Relaxed surfaces of Ta3C2S2 (P-3m1)

Miller indices refer to the conventional cell with roughly a = 3.2 Å, c = 11.2 Å. A slab's termination, or an adsorbate's site, needn't be the most stable one. Unless it was free, the lattice is the bulk crystal's, which may come from another functional.

A (0001) slab (2 C, 2 S and 3 Ta atoms), relaxed in r2SCAN:
7
Lattice="3.1952 0 0 -1.5976 2.7671 0 0 0 23.2582" pbc="T T F"
S 1.598 0.922 7.447
Ta 0 1.845 9.081
C 1.598 0.922 10.37
Ta 0 0 11.629
C 0 1.845 12.888
Ta 1.598 0.922 14.177
S 0 1.845 15.811
